Relaxed structures from a DFT study of iPrOH adsorbed on θ-TaN(0001), with a full layer of NH in the places of the next N

They can include metastable forms and reference structures, such as a clean host or a free molecule. Learned potentials proposed many of the starting structures, and made any amorphous part.

A slab (C3H20N48OTa48), relaxed in r2SCAN+rVV10 with the first 36 atoms held:
120
Lattice="10.1499 0 0 -5.0749 8.79 0 0 0 32" pbc="T T F"
Ta 0 0 5
Ta 5.075 0 5
Ta 2.537 1.465 5
Ta 7.612 1.465 5
Ta 0 2.93 5
Ta 5.075 2.93 5
Ta -2.537 4.395 5
Ta 2.537 4.395 5
Ta 0 5.86 5
Ta 5.075 5.86 5
Ta -2.537 7.325 5
Ta 2.537 7.325 5
N 3.383 0 6.44
N 8.458 0 6.44
N 0.846 1.465 6.44
N 5.921 1.465 6.44
N -1.692 2.93 6.44
N 3.383 2.93 6.44
N 0.846 4.395 6.44
N 5.921 4.395 6.44
N -1.692 5.86 6.44
N 3.383 5.86 6.44
N -4.229 7.325 6.44
N 0.846 7.325 6.44
Ta 0 0 7.88
Ta 5.075 0 7.88
Ta 2.537 1.465 7.88
Ta 7.612 1.465 7.88
Ta 0 2.93 7.88
Ta 5.075 2.93 7.88
Ta -2.537 4.395 7.88
Ta 2.537 4.395 7.88
Ta 0 5.86 7.88
Ta 5.075 5.86 7.88
Ta -2.537 7.325 7.88
Ta 2.537 7.325 7.88
N 3.383 0 9.312
N 0.845 1.465 9.313
N 5.92 1.464 9.312
N -1.692 2.93 9.313
N 3.383 2.929 9.313
N 0.845 4.394 9.313
N 5.922 4.394 9.313
N -1.692 5.859 9.313
N 3.383 5.859 9.313
N -4.23 7.325 9.312
N 0.845 7.324 9.313
N 3.383 8.789 9.312
Ta 10.148 -0.001 10.769
Ta 2.536 1.465 10.77
Ta 7.611 1.464 10.768
Ta -0.002 2.93 10.772
Ta 5.075 2.929 10.77
Ta -2.537 4.394 10.773
Ta 2.537 4.394 10.77
Ta -0.002 5.857 10.772
Ta 5.075 5.858 10.77
Ta -2.539 7.323 10.768
Ta 2.536 7.322 10.77
Ta -0.002 8.788 10.769
N 3.381 0.001 12.173
N 0.844 1.466 12.176
N 5.918 1.462 12.173
N 3.385 2.929 12.174
N 8.457 2.928 12.178
N 0.847 4.394 12.177
N 5.924 4.394 12.178
N -1.693 5.861 12.178
N 3.385 5.859 12.174
N 0.844 7.322 12.176
N 5.918 7.326 12.173
N 3.381 8.787 12.173
Ta 10.145 0.002 13.638
Ta 2.534 1.467 13.637
Ta 7.606 1.46 13.628
Ta -0.002 2.933 13.643
Ta 5.079 2.928 13.637
Ta 2.543 4.393 13.634
Ta -0.002 5.854 13.643
Ta 5.079 5.858 13.637
Ta -2.544 7.326 13.628
Ta 2.534 7.319 13.637
Ta -0.005 8.784 13.638
Ta -2.535 4.393 13.655
N 3.381 0.001 14.869
N 8.456 0 14.869
N 0.846 1.463 14.875
N 5.921 1.462 14.867
N 3.386 2.931 14.869
N 8.457 2.913 14.877
N 0.859 4.396 14.872
N 5.915 4.396 14.878
N -1.692 5.877 14.877
N 3.387 5.861 14.87
N -4.229 7.329 14.867
N 0.846 7.328 14.875
H 3.383 0.013 15.881
H 8.458 0 15.881
H 0.862 1.442 15.886
H 5.929 1.484 15.879
H 8.439 2.75 15.874
H 3.398 2.937 15.881
H 0.916 4.404 15.881
H 5.873 4.4 15.889
H 3.398 5.866 15.882
H -1.707 6.054 15.873
H -4.221 7.32 15.879
H 0.863 7.361 15.886
H -2.245 4.402 16.65
H -0.131 3.115 17.284
H -0.135 5.676 17.298
O 7.591 4.392 17.569
C -0.597 3.129 18.275
C -0.6 5.65 18.289
H -1.221 2.238 18.374
H -1.225 6.538 18.399
C -1.435 4.388 18.45
H 0.198 3.08 19.023
H 0.196 5.691 19.036
H -1.88 4.381 19.45

A slab (C3H20N48OTa48), relaxed in r2SCAN+rVV10 with the first 36 atoms held:
120
Lattice="10.1499 0 0 -5.0749 8.79 0 0 0 32" pbc="T T F"
Ta 0 0 5
Ta 5.075 0 5
Ta 2.537 1.465 5
Ta 7.612 1.465 5
Ta 0 2.93 5
Ta 5.075 2.93 5
Ta -2.537 4.395 5
Ta 2.537 4.395 5
Ta 0 5.86 5
Ta 5.075 5.86 5
Ta -2.537 7.325 5
Ta 2.537 7.325 5
N 3.383 0 6.44
N 8.458 0 6.44
N 0.846 1.465 6.44
N 5.921 1.465 6.44
N -1.692 2.93 6.44
N 3.383 2.93 6.44
N 0.846 4.395 6.44
N 5.921 4.395 6.44
N -1.692 5.86 6.44
N 3.383 5.86 6.44
N -4.229 7.325 6.44
N 0.846 7.325 6.44
Ta 0 0 7.88
Ta 5.075 0 7.88
Ta 2.537 1.465 7.88
Ta 7.612 1.465 7.88
Ta 0 2.93 7.88
Ta 5.075 2.93 7.88
Ta -2.537 4.395 7.88
Ta 2.537 4.395 7.88
Ta 0 5.86 7.88
Ta 5.075 5.86 7.88
Ta -2.537 7.325 7.88
Ta 2.537 7.325 7.88
N 3.383 0 9.313
N 8.458 -0.001 9.312
N 0.845 1.465 9.312
N 5.92 1.464 9.313
N -1.692 2.929 9.313
N 3.383 2.93 9.313
N 0.845 4.395 9.314
N 5.92 4.394 9.312
N -1.691 5.86 9.313
N 3.383 5.859 9.312
N -4.229 7.324 9.313
N 0.845 7.324 9.313
Ta 2.536 1.464 10.769
Ta 7.611 1.463 10.77
Ta -0.002 2.929 10.77
Ta 5.073 2.928 10.77
Ta 2.536 4.395 10.771
Ta 7.612 4.393 10.769
Ta -0.001 5.859 10.773
Ta 5.075 5.858 10.769
Ta -2.537 7.324 10.771
Ta 2.536 7.323 10.768
Ta -5.075 8.789 10.769
Ta -0.002 8.788 10.771
N 3.381 0.001 12.175
N 0.844 1.465 12.174
N 5.918 1.462 12.176
N 3.381 2.932 12.174
N 8.456 2.926 12.173
N 0.843 4.397 12.179
N 5.92 4.393 12.173
N -1.692 5.857 12.178
N 3.386 5.859 12.174
N -4.227 7.324 12.175
N 0.847 7.325 12.178
N 3.385 8.789 12.173
Ta 2.534 1.469 13.633
Ta 7.609 1.458 13.639
Ta -0.004 2.93 13.637
Ta 5.071 2.926 13.638
Ta 2.533 4.399 13.641
Ta 7.611 4.388 13.63
Ta 5.078 5.858 13.637
Ta -2.533 7.324 13.64
Ta 2.541 7.321 13.626
Ta -5.073 8.787 13.637
Ta -0.006 8.787 13.643
Ta -0.002 5.862 13.654
N 3.374 0.014 14.868
N 0.845 1.466 14.869
N 5.922 1.467 14.875
N 3.382 2.933 14.871
N 8.456 2.928 14.869
N 0.846 4.39 14.878
N 5.922 4.395 14.868
N -1.704 5.85 14.877
N 3.387 5.864 14.87
N -4.227 7.325 14.871
N 0.856 7.335 14.88
N 3.384 8.788 14.87
H 3.338 0.045 15.88
H 8.48 0.007 15.882
H 0.855 1.466 15.88
H 5.921 1.486 15.887
H -1.694 2.937 15.881
H 3.384 2.93 15.883
H 0.839 4.358 15.889
H 5.928 4.403 15.88
H -1.794 5.771 15.882
H 3.416 5.872 15.881
H -4.205 7.332 15.883
H 1.075 7.396 15.864
H -0.705 7.217 16.526
H 1.322 5.936 17.36
O -0.988 7.347 17.446
H 0.791 8.338 17.814
C 0.993 6.263 18.349
C 0.17 7.541 18.257
H 0.388 5.466 18.788
H 1.879 6.412 18.971
H 4.172 0.129 19.515
C -0.32 8.003 19.613
H -0.959 7.235 20.055
H 0.518 8.189 20.286

A slab (C3H20N48OTa48), relaxed in r2SCAN+rVV10 with the first 36 atoms held:
120
Lattice="10.1499 0 0 -5.0749 8.79 0 0 0 32" pbc="T T F"
Ta 0 0 5
Ta 5.075 0 5
Ta 2.537 1.465 5
Ta 7.612 1.465 5
Ta 0 2.93 5
Ta 5.075 2.93 5
Ta -2.537 4.395 5
Ta 2.537 4.395 5
Ta 0 5.86 5
Ta 5.075 5.86 5
Ta -2.537 7.325 5
Ta 2.537 7.325 5
N 3.383 0 6.44
N 8.458 0 6.44
N 0.846 1.465 6.44
N 5.921 1.465 6.44
N -1.692 2.93 6.44
N 3.383 2.93 6.44
N 0.846 4.395 6.44
N 5.921 4.395 6.44
N -1.692 5.86 6.44
N 3.383 5.86 6.44
N -4.229 7.325 6.44
N 0.846 7.325 6.44
Ta 0 0 7.88
Ta 5.075 0 7.88
Ta 2.537 1.465 7.88
Ta 7.612 1.465 7.88
Ta 0 2.93 7.88
Ta 5.075 2.93 7.88
Ta -2.537 4.395 7.88
Ta 2.537 4.395 7.88
Ta 0 5.86 7.88
Ta 5.075 5.86 7.88
Ta -2.537 7.325 7.88
Ta 2.537 7.325 7.88
N 3.384 0 9.313
N 0.846 1.464 9.313
N 5.92 1.464 9.313
N -1.692 2.929 9.312
N 3.382 2.93 9.313
N 0.845 4.395 9.313
N 5.92 4.394 9.312
N -1.692 5.859 9.313
N 3.382 5.86 9.313
N -4.229 7.324 9.312
N 0.845 7.326 9.314
N 3.383 8.789 9.313
Ta 2.538 1.464 10.77
Ta 7.611 1.462 10.769
Ta -0.001 2.929 10.769
Ta 5.073 2.928 10.77
Ta 2.536 4.395 10.769
Ta 7.611 4.392 10.769
Ta -0.001 5.86 10.771
Ta 5.074 5.858 10.769
Ta -2.537 7.323 10.769
Ta 2.536 7.325 10.771
Ta -5.075 8.788 10.769
Ta -0.001 8.789 10.775
N 0.847 1.465 12.174
N 5.92 1.464 12.178
N 3.381 2.933 12.173
N 8.458 2.928 12.173
N 0.843 4.395 12.175
N 5.918 4.393 12.174
N -1.694 5.855 12.174
N 3.382 5.861 12.174
N 0.843 7.328 12.182
N 5.921 7.323 12.173
N -1.692 8.789 12.179
N 3.387 8.789 12.174
Ta 2.541 1.468 13.636
Ta 7.614 1.457 13.63
Ta -0.001 2.928 13.637
Ta 5.067 2.927 13.635
Ta 2.532 4.4 13.636
Ta 7.608 4.386 13.637
Ta -0.005 5.861 13.639
Ta 5.074 5.857 13.638
Ta -2.534 7.317 13.63
Ta 2.536 7.328 13.639
Ta -5.068 8.788 13.637
Ta 5.073 0.001 13.662
N 8.466 0.003 14.869
N 0.848 1.465 14.871
N 5.933 1.483 14.877
N 3.378 2.942 14.868
N 8.458 2.928 14.87
N 0.845 4.396 14.871
N 5.921 4.395 14.871
N -1.697 5.855 14.87
N 3.384 5.862 14.871
N -4.226 7.325 14.869
N 0.851 7.317 14.88
N -1.712 8.788 14.877
H 8.496 0.017 15.881
H 0.866 1.478 15.883
H 6.08 1.611 15.869
H -1.679 2.937 15.882
H 3.37 2.968 15.88
H 0.857 4.389 15.883
H 5.91 4.391 15.883
H -1.713 5.843 15.881
H 3.394 5.854 15.883
H 0.886 7.266 15.889
H 5.92 7.324 15.882
H -1.883 8.733 15.872
H 4.403 1.184 16.604
H 6.547 0.03 17.323
H -0.742 7.54 17.329
O 4.223 1.492 17.507
C 6.282 0.458 18.295
C -0.974 7.984 18.303
C 4.77 0.555 18.435
H 6.737 1.448 18.371
H -2.058 8.082 18.387
H -0.627 7.298 19.079
H 1.634 8.61 19.072
H 4.529 0.977 19.415

A slab (C3H20N48OTa48), relaxed in r2SCAN+rVV10 with the first 36 atoms held:
120
Lattice="10.1499 0 0 -5.0749 8.79 0 0 0 32" pbc="T T F"
Ta 0 0 5
Ta 5.075 0 5
Ta 2.537 1.465 5
Ta 7.612 1.465 5
Ta 0 2.93 5
Ta 5.075 2.93 5
Ta -2.537 4.395 5
Ta 2.537 4.395 5
Ta 0 5.86 5
Ta 5.075 5.86 5
Ta -2.537 7.325 5
Ta 2.537 7.325 5
N 3.383 0 6.44
N 8.458 0 6.44
N 0.846 1.465 6.44
N 5.921 1.465 6.44
N -1.692 2.93 6.44
N 3.383 2.93 6.44
N 0.846 4.395 6.44
N 5.921 4.395 6.44
N -1.692 5.86 6.44
N 3.383 5.86 6.44
N -4.229 7.325 6.44
N 0.846 7.325 6.44
Ta 0 0 7.88
Ta 5.075 0 7.88
Ta 2.537 1.465 7.88
Ta 7.612 1.465 7.88
Ta 0 2.93 7.88
Ta 5.075 2.93 7.88
Ta -2.537 4.395 7.88
Ta 2.537 4.395 7.88
Ta 0 5.86 7.88
Ta 5.075 5.86 7.88
Ta -2.537 7.325 7.88
Ta 2.537 7.325 7.88
N 3.383 -0.001 9.312
N 8.457 0 9.313
N 0.845 1.465 9.313
N 5.921 1.464 9.313
N -1.692 2.929 9.313
N 3.384 2.93 9.313
N 0.845 4.394 9.313
N 5.92 4.395 9.312
N -1.692 5.86 9.313
N 3.383 5.859 9.312
N -4.23 7.325 9.313
N 0.845 7.324 9.313
Ta 10.148 0 10.77
Ta 2.537 1.464 10.769
Ta 7.612 1.464 10.772
Ta -0.001 2.928 10.772
Ta 5.075 2.928 10.77
Ta 2.536 4.393 10.77
Ta 7.612 4.393 10.769
Ta -0.001 5.857 10.77
Ta 5.074 5.859 10.769
Ta -2.538 7.324 10.769
Ta 2.536 7.323 10.769
Ta 0 8.788 10.77
N 0.847 1.464 12.176
N 5.923 1.463 12.178
N -1.693 2.93 12.178
N 3.386 2.929 12.174
N 0.845 4.391 12.178
N 5.919 4.396 12.174
N -1.693 5.861 12.174
N 3.382 5.858 12.173
N 0.843 7.321 12.174
N 5.919 7.326 12.174
N -1.691 8.789 12.174
N 3.381 8.788 12.176
Ta 10.146 0.003 13.638
Ta 2.541 1.465 13.633
Ta 7.614 1.461 13.648
Ta 0 2.925 13.648
Ta 5.08 2.928 13.64
Ta 2.537 4.39 13.637
Ta 7.609 4.397 13.628
Ta -0.005 5.853 13.64
Ta 5.073 5.861 13.637
Ta -2.541 7.326 13.637
Ta 2.532 7.32 13.632
Ta 0.001 8.786 13.638
N 3.384 0.001 14.869
N 0.861 1.461 14.871
N 5.918 1.464 14.876
N -1.695 2.937 14.879
N 3.387 2.93 14.87
N 0.85 4.398 14.875
N 5.923 4.399 14.87
N -1.694 5.862 14.871
N 3.384 5.861 14.869
N -4.23 7.328 14.871
N 0.846 7.323 14.87
N 3.38 8.775 14.871
H 3.381 0.009 15.881
H 0.928 1.429 15.881
H 5.908 1.454 15.888
H 3.387 2.931 15.882
H -1.796 3.119 15.867
H 0.88 4.41 15.886
H 5.907 4.429 15.882
H -1.703 5.895 15.882
H 3.389 5.874 15.881
H 0.856 7.33 15.882
H -4.239 7.353 15.883
H 3.378 8.7 15.881
H 9.215 1.607 16.599
H -0.77 4.021 17.421
O 9.412 1.256 17.483
H 7.108 2.776 17.466
C 7.421 2.31 18.407
H 0.574 3.379 18.377
C -0.508 3.518 18.358
H 6.949 1.328 18.471
C -1.214 2.174 18.467
H 7.05 2.93 19.226
H -0.79 4.177 19.182
H -0.94 1.71 19.42

A slab (C3H20N48OTa48), relaxed in rev-vdW-DF2 with the first 36 atoms held:
120
Lattice="10.1844 0 0 -5.0922 8.8199 0 0 0 32.1088" pbc="T T F"
Ta 0 0 5.017
Ta 5.092 0 5.017
Ta 2.546 1.47 5.017
Ta 7.638 1.47 5.017
Ta 0 2.94 5.017
Ta 5.092 2.94 5.017
Ta -2.546 4.41 5.017
Ta 2.546 4.41 5.017
Ta 0 5.88 5.017
Ta 5.092 5.88 5.017
Ta -2.546 7.35 5.017
Ta 2.546 7.35 5.017
N 3.394 0 6.462
N 8.487 0 6.462
N 0.849 1.47 6.462
N 5.941 1.47 6.462
N -1.698 2.94 6.462
N 3.395 2.94 6.462
N 0.849 4.41 6.462
N 5.941 4.41 6.462
N -1.698 5.88 6.462
N 3.394 5.88 6.462
N -4.243 7.35 6.462
N 0.849 7.35 6.462
Ta 0 0 7.907
Ta 5.092 0 7.907
Ta 2.546 1.47 7.907
Ta 7.638 1.47 7.907
Ta 0 2.94 7.907
Ta 5.092 2.94 7.907
Ta -2.546 4.41 7.907
Ta 2.546 4.41 7.907
Ta 0 5.88 7.907
Ta 5.092 5.88 7.907
Ta -2.546 7.35 7.907
Ta 2.546 7.35 7.907
N 3.394 0 9.344
N 8.487 -0.001 9.344
N 0.848 1.47 9.345
N 5.94 1.47 9.344
N -1.698 2.94 9.345
N 3.395 2.94 9.344
N 0.848 4.41 9.345
N 5.942 4.41 9.345
N -1.697 5.879 9.345
N 3.395 5.88 9.344
N -4.244 7.35 9.344
N 0.848 7.349 9.345
Ta 10.183 0 10.806
Ta 2.545 1.47 10.806
Ta 7.637 1.469 10.805
Ta -0.001 2.94 10.808
Ta 5.093 2.939 10.806
Ta -2.546 4.409 10.81
Ta 2.546 4.409 10.806
Ta -0.001 5.878 10.808
Ta 5.093 5.879 10.806
Ta -2.547 7.349 10.805
Ta 2.545 7.348 10.806
Ta -0.001 8.818 10.806
N 3.394 0.002 12.213
N 0.847 1.471 12.216
N 5.939 1.468 12.213
N 3.397 2.94 12.214
N 8.486 2.939 12.219
N 0.85 4.41 12.217
N 5.944 4.41 12.219
N -1.698 5.881 12.219
N 3.397 5.88 12.214
N 0.847 7.348 12.216
N 5.939 7.351 12.214
N 3.394 8.818 12.213
Ta 10.181 0.002 13.682
Ta 2.544 1.471 13.681
Ta 7.633 1.466 13.672
Ta -0.001 2.942 13.686
Ta 5.096 2.938 13.681
Ta -2.544 4.409 13.7
Ta 2.551 4.409 13.679
Ta -0.001 5.876 13.686
Ta 5.096 5.879 13.681
Ta 2.544 7.346 13.682
Ta -2.551 7.352 13.673
Ta -0.004 8.815 13.683
N 3.393 0.001 14.92
N 8.485 0.001 14.92
N 0.849 1.469 14.925
N 5.941 1.468 14.918
N 3.397 2.941 14.921
N 8.487 2.924 14.926
N 0.859 4.411 14.923
N 5.934 4.411 14.928
N -1.697 5.897 14.928
N 3.398 5.881 14.921
N -4.243 7.354 14.919
N 0.849 7.353 14.925
H 3.394 0.013 15.942
H 8.486 -0.001 15.941
H 0.865 1.45 15.946
H 5.949 1.488 15.94
H 8.474 2.768 15.934
H 3.409 2.947 15.942
H 0.907 4.417 15.942
H 5.888 4.413 15.949
H 3.409 5.885 15.943
H -1.704 6.062 15.935
H -4.236 7.345 15.94
H 0.865 7.379 15.946
H -2.263 4.41 16.744
H -0.14 3.099 17.413
H -0.14 5.681 17.448
O 7.595 4.393 17.669
C -0.634 3.109 18.399
C -0.627 5.641 18.437
H -1.27 2.215 18.479
C -1.471 4.375 18.57
H -1.256 6.537 18.551
H 0.149 3.048 19.17
H 0.163 5.671 19.203
H -1.937 4.362 19.569

A slab (C3H20N48OTa48), relaxed in vdW-DF2 with the first 36 atoms held:
120
Lattice="10.427 0 0 -5.2135 9.03 0 0 0 32.8736" pbc="T T F"
Ta 0 0 5.137
Ta 5.214 0 5.137
Ta 2.606 1.505 5.137
Ta 7.82 1.505 5.137
Ta 0 3.01 5.137
Ta 5.214 3.01 5.137
Ta -2.606 4.515 5.137
Ta 2.606 4.515 5.137
Ta 0 6.02 5.137
Ta 5.213 6.02 5.137
Ta -2.606 7.525 5.137
Ta 2.606 7.525 5.137
N 3.475 0 6.616
N 8.689 0 6.616
N 0.869 1.505 6.616
N 6.083 1.505 6.616
N -1.738 3.01 6.616
N 3.475 3.01 6.616
N 0.869 4.515 6.616
N 6.083 4.515 6.616
N -1.738 6.02 6.616
N 3.475 6.02 6.616
N -4.345 7.525 6.616
N 0.869 7.525 6.616
Ta 0 0 8.095
Ta 5.214 0 8.095
Ta 2.606 1.505 8.095
Ta 7.82 1.505 8.095
Ta 0 3.01 8.095
Ta 5.214 3.01 8.095
Ta -2.606 4.515 8.095
Ta 2.606 4.515 8.095
Ta 0 6.02 8.095
Ta 5.213 6.02 8.095
Ta -2.606 7.525 8.095
Ta 2.606 7.525 8.095
N 3.475 0 9.566
N 8.688 -0.001 9.566
N 0.868 1.505 9.566
N 6.082 1.504 9.566
N -1.738 3.01 9.566
N 3.475 3.01 9.566
N 0.869 4.514 9.566
N 6.083 4.514 9.566
N -1.738 6.019 9.566
N 3.475 6.019 9.566
N -4.345 7.525 9.566
N 0.868 7.524 9.566
Ta 10.425 0 11.064
Ta 2.606 1.505 11.065
Ta 7.819 1.504 11.063
Ta -0.001 3.01 11.066
Ta 5.214 3.009 11.065
Ta -2.607 4.514 11.068
Ta 2.606 4.514 11.065
Ta -0.001 6.018 11.066
Ta 5.213 6.019 11.065
Ta -2.608 7.524 11.063
Ta 2.606 7.523 11.065
Ta -0.001 9.028 11.064
N 3.474 0.001 12.505
N 0.867 1.505 12.507
N 6.08 1.503 12.505
N 3.476 3.009 12.506
N 8.688 3.008 12.509
N 0.87 4.514 12.507
N 6.084 4.514 12.509
N -1.739 6.02 12.509
N 3.476 6.019 12.506
N 0.867 7.523 12.507
N 6.08 7.526 12.505
N 3.474 9.028 12.505
Ta 10.423 0.001 14.011
Ta 2.604 1.506 14.01
Ta 7.815 1.501 14.002
Ta -0.002 3.012 14.013
Ta 5.216 3.009 14.01
Ta -2.605 4.514 14.024
Ta 2.61 4.513 14.009
Ta -0.002 6.015 14.013
Ta 5.216 6.019 14.01
Ta -2.612 7.526 14.002
Ta 2.604 7.521 14.01
Ta -0.004 9.026 14.011
N 3.474 0.001 15.258
N 8.688 0 15.258
N 0.868 1.504 15.263
N 6.082 1.503 15.257
N 3.478 3.011 15.259
N 8.689 2.996 15.264
N 0.877 4.516 15.261
N 6.077 4.516 15.266
N -1.738 6.035 15.264
N 3.478 6.021 15.259
N -4.345 7.528 15.257
N 0.868 7.527 15.263
H 3.473 0.006 16.276
H 8.687 0.001 16.275
H 0.878 1.493 16.28
H 6.088 1.517 16.274
H 8.682 2.876 16.271
H 3.486 3.015 16.276
H 0.912 4.519 16.277
H 6.034 4.518 16.282
H 3.486 6.023 16.276
H -1.743 6.162 16.271
H -4.339 7.521 16.274
H 0.879 7.545 16.28
H -2.344 4.521 17.265
H -0.187 3.216 17.916
H -0.189 5.824 17.917
O 7.772 4.518 18.189
C -0.657 3.241 18.905
C -0.659 5.798 18.906
H -1.287 2.355 19.011
H -1.291 6.683 19.012
C -1.494 4.519 19.08
H 0.137 3.194 19.656
H 0.134 5.846 19.657
H -1.944 4.518 20.076
